Relaxed structures: Cd(0001) on LiCl(110) (rock salt structure)

The metal film is strained to fit the substrate, and the learned potential PET-MAD placed it. DFT then relaxed the substrate's upper half and the film's two nearest planes, with the rest of the film rigid.

The interface (48 Cd, 25 Cl and 25 Li atoms), relaxed in r2SCAN+rVV10:
98
Lattice="-7.184 5.0798 0 -3.592 -10.1597 0 0 0 30.1406" pbc="T T F"
Cl -3.6 -7.622 5.5
Cl -7.192 -2.543 5.5
Cl -3.6 -2.543 5.5
Cl -7.192 2.537 5.5
Cl -3.6 2.537 5.5
Li -7.189 -5.094 5.786
Li -3.597 -5.094 5.786
Li -7.189 -0.014 5.786
Li -3.597 -0.014 5.786
Li -0.005 -0.014 5.786
Li -5.405 -7.627 7.188
Li -8.997 -2.547 7.188
Li -5.405 -2.547 7.188
Li -1.813 -2.547 7.188
Li -5.405 2.533 7.188
Cl -8.986 -5.081 7.337
Cl -5.394 -5.081 7.337
Cl -1.803 -5.081 7.337
Cl -5.394 -0.001 7.337
Cl -1.802 -0.001 7.337
Cl -3.592 -7.62 9.146
Li -7.184 -5.08 9.146
Li -3.592 -5.08 9.146
Cl -7.184 -2.54 9.146
Cl -3.592 -2.54 9.146
Li -7.184 0 9.146
Li -3.592 0 9.146
Li 0 0 9.146
Cl -7.184 2.54 9.146
Cl -3.592 2.54 9.146
Li -5.399 -7.626 11.047
Cl -8.981 -5.076 10.964
Cl -5.396 -5.077 10.972
Cl -1.801 -5.08 10.966
Li -8.992 -2.54 11.038
Li -1.798 -2.538 11.044
Cl -5.392 -0.005 10.97
Cl -1.804 0.001 10.965
Li -5.395 2.542 11.044
Li -5.392 -2.537 11.052
Li -7.192 -5.081 12.595
Li -3.602 -5.069 12.587
Li -7.19 0.006 12.586
Li -3.598 0.012 12.601
Li -0.009 -0.001 12.583
Cl -3.595 -7.626 12.722
Cl -7.197 -2.532 12.739
Cl -3.583 -2.542 12.734
Cl -7.186 2.548 12.716
Cl -3.607 2.537 12.726
Cd -7.648 -2.218 15.837
Cd -3.161 -8.558 15.883
Cd -2.565 -2.638 15.862
Cd -4.657 2.018 15.906
Cd -7.055 3.708 15.938
Cd -5.558 -6.869 15.976
Cd -2.858 -5.599 16.04
Cd -7.961 -5.183 16.04
Cd -5.254 -3.914 15.998
Cd -4.955 -0.94 15.988
Cd -2.257 0.326 16.002
Cd -7.351 0.752 16.046
Cd -3.886 -7.029 18.777
Cd -6.282 -5.333 18.817
Cd -3.575 -4.075 18.812
Cd -8.675 -3.639 18.778
Cd -5.973 -2.38 18.76
Cd -3.265 -1.116 18.778
Cd -8.361 -0.69 18.806
Cd -0.58 0.159 18.793
Cd -5.662 0.573 18.811
Cd -2.981 1.851 18.78
Cd -8.059 2.272 18.782
Cd -5.375 3.547 18.796
Cd -3.17 -8.58 21.573
Cd -5.565 -6.887 21.573
Cd -2.871 -5.617 21.573
Cd -7.96 -5.194 21.573
Cd -5.266 -3.924 21.573
Cd -2.572 -2.654 21.573
Cd -7.66 -2.23 21.573
Cd -4.966 -0.96 21.573
Cd -2.272 0.31 21.573
Cd -7.361 0.733 21.573
Cd -4.667 2.003 21.573
Cd -7.062 3.696 21.573
Cd -3.869 -7.028 24.359
Cd -6.263 -5.335 24.359
Cd -3.569 -4.065 24.359
Cd -8.658 -3.642 24.359
Cd -5.964 -2.372 24.359
Cd -3.27 -1.102 24.359
Cd -8.359 -0.678 24.359
Cd -0.576 0.168 24.359
Cd -5.665 0.592 24.359
Cd -2.971 1.862 24.359
Cd -8.059 2.285 24.359
Cd -5.365 3.555 24.359

The strained film alone (48 Cd atoms), relaxed in r2SCAN+rVV10:
48
Lattice="-7.184 5.0798 0 -3.592 -10.1597 0 0 0 30.1406" pbc="T T F"
Cd -3.165 -8.567 16.006
Cd -5.561 -6.876 15.997
Cd -2.869 -5.604 15.993
Cd -7.956 -5.187 15.978
Cd -5.26 -3.915 15.992
Cd -2.571 -2.637 16.006
Cd -7.656 -2.222 15.987
Cd -4.965 -0.945 15.983
Cd -2.269 0.324 15.967
Cd -7.36 0.746 15.983
Cd -4.665 2.016 16.027
Cd -7.06 3.709 16.008
Cd -3.87 -7.033 18.801
Cd -6.266 -5.344 18.806
Cd -3.574 -4.075 18.807
Cd -8.656 -3.65 18.8
Cd -5.968 -2.379 18.793
Cd -3.273 -1.107 18.802
Cd -8.362 -0.682 18.805
Cd -0.579 0.16 18.805
Cd -5.669 0.581 18.808
Cd -2.97 1.85 18.801
Cd -8.061 2.275 18.8
Cd -5.366 3.55 18.812
Cd -3.17 -8.58 21.573
Cd -5.565 -6.887 21.573
Cd -2.871 -5.617 21.573
Cd -7.96 -5.194 21.573
Cd -5.266 -3.924 21.573
Cd -2.572 -2.654 21.573
Cd -7.66 -2.23 21.573
Cd -4.966 -0.96 21.573
Cd -2.272 0.31 21.573
Cd -7.361 0.733 21.573
Cd -4.667 2.003 21.573
Cd -7.062 3.696 21.573
Cd -3.869 -7.028 24.359
Cd -6.263 -5.335 24.359
Cd -3.569 -4.065 24.359
Cd -8.658 -3.642 24.359
Cd -5.964 -2.372 24.359
Cd -3.27 -1.102 24.359
Cd -8.359 -0.678 24.359
Cd -0.576 0.168 24.359
Cd -5.665 0.592 24.359
Cd -2.971 1.862 24.359
Cd -8.059 2.285 24.359
Cd -5.365 3.555 24.359

The substrate's slab alone (25 Cl and 25 Li atoms), relaxed in r2SCAN+rVV10:
50
Lattice="-7.184 5.0798 0 -3.592 -10.1597 0 0 0 30.1406" pbc="T T F"
Cl -3.6 -7.622 5.5
Cl -7.192 -2.543 5.5
Cl -3.6 -2.543 5.5
Cl -7.192 2.537 5.5
Cl -3.6 2.537 5.5
Li -7.189 -5.094 5.786
Li -3.597 -5.094 5.786
Li -7.189 -0.014 5.786
Li -3.597 -0.014 5.786
Li -0.005 -0.014 5.786
Li -5.405 -7.627 7.188
Li -8.997 -2.547 7.188
Li -5.405 -2.547 7.188
Li -1.813 -2.547 7.188
Li -5.405 2.533 7.188
Cl -8.986 -5.081 7.337
Cl -5.394 -5.081 7.337
Cl -1.803 -5.081 7.337
Cl -5.394 -0.001 7.337
Cl -1.802 -0.001 7.337
Cl -3.592 -7.62 9.146
Li -7.184 -5.08 9.146
Li -3.592 -5.08 9.146
Cl -7.184 -2.54 9.146
Cl -3.592 -2.54 9.146
Li -7.184 0 9.146
Li -3.592 0 9.146
Li 0 0 9.146
Cl -7.184 2.54 9.146
Cl -3.592 2.54 9.146
Cl -8.983 -5.079 10.953
Cl -5.391 -5.079 10.953
Cl -1.799 -5.079 10.953
Cl -5.391 0.001 10.953
Cl -1.799 0.001 10.953
Li -5.407 -7.624 11.099
Li -8.999 -2.544 11.099
Li -5.407 -2.544 11.099
Li -1.815 -2.544 11.099
Li -5.407 2.536 11.099
Li -7.191 -5.119 12.503
Li -3.599 -5.119 12.503
Li -7.191 -0.039 12.503
Li -3.599 -0.039 12.503
Li -7.191 5.041 12.503
Cl -3.608 -7.615 12.787
Cl -7.2 -2.535 12.787
Cl -3.608 -2.535 12.787
Cl -7.2 2.545 12.787
Cl -3.608 2.545 12.787

The strained film alone (48 Cd atoms), relaxed in r2SCAN+rVV10:
48
Lattice="-7.184 5.0798 0 -3.592 -10.1597 0 0 0 30.1406" pbc="T T F"
Cd -3.169 -8.556 15.051
Cd -5.564 -6.862 15.051
Cd -2.87 -5.592 15.051
Cd -7.958 -5.169 15.051
Cd -5.264 -3.899 15.051
Cd -2.57 -2.629 15.051
Cd -7.659 -2.206 15.051
Cd -4.965 -0.936 15.051
Cd -2.271 0.334 15.051
Cd -7.36 0.757 15.051
Cd -4.666 2.027 15.051
Cd -7.06 3.721 15.051
Cd -3.888 -7.043 17.837
Cd -6.283 -5.35 17.837
Cd -3.589 -4.08 17.837
Cd -8.678 -3.657 17.837
Cd -5.984 -2.387 17.837
Cd -3.29 -1.117 17.837
Cd -8.378 -0.694 17.837
Cd -0.596 0.153 17.837
Cd -5.684 0.576 17.837
Cd -2.99 1.846 17.837
Cd -8.079 2.27 17.837
Cd -5.385 3.54 17.837
Cd -3.173 -8.573 20.589
Cd -5.568 -6.88 20.589
Cd -2.874 -5.61 20.589
Cd -7.963 -5.186 20.589
Cd -5.269 -3.916 20.589
Cd -2.575 -2.646 20.589
Cd -7.663 -2.223 20.589
Cd -4.969 -0.953 20.589
Cd -2.275 0.317 20.589
Cd -7.364 0.74 20.589
Cd -4.67 2.01 20.589
Cd -7.065 3.703 20.589
Cd -3.872 -7.021 23.375
Cd -6.266 -5.328 23.375
Cd -3.572 -4.058 23.375
Cd -8.661 -3.634 23.375
Cd -5.967 -2.364 23.375
Cd -3.273 -1.094 23.375
Cd -8.362 -0.671 23.375
Cd -0.579 0.176 23.375
Cd -5.668 0.599 23.375
Cd -2.974 1.869 23.375
Cd -8.062 2.292 23.375
Cd -5.368 3.562 23.375
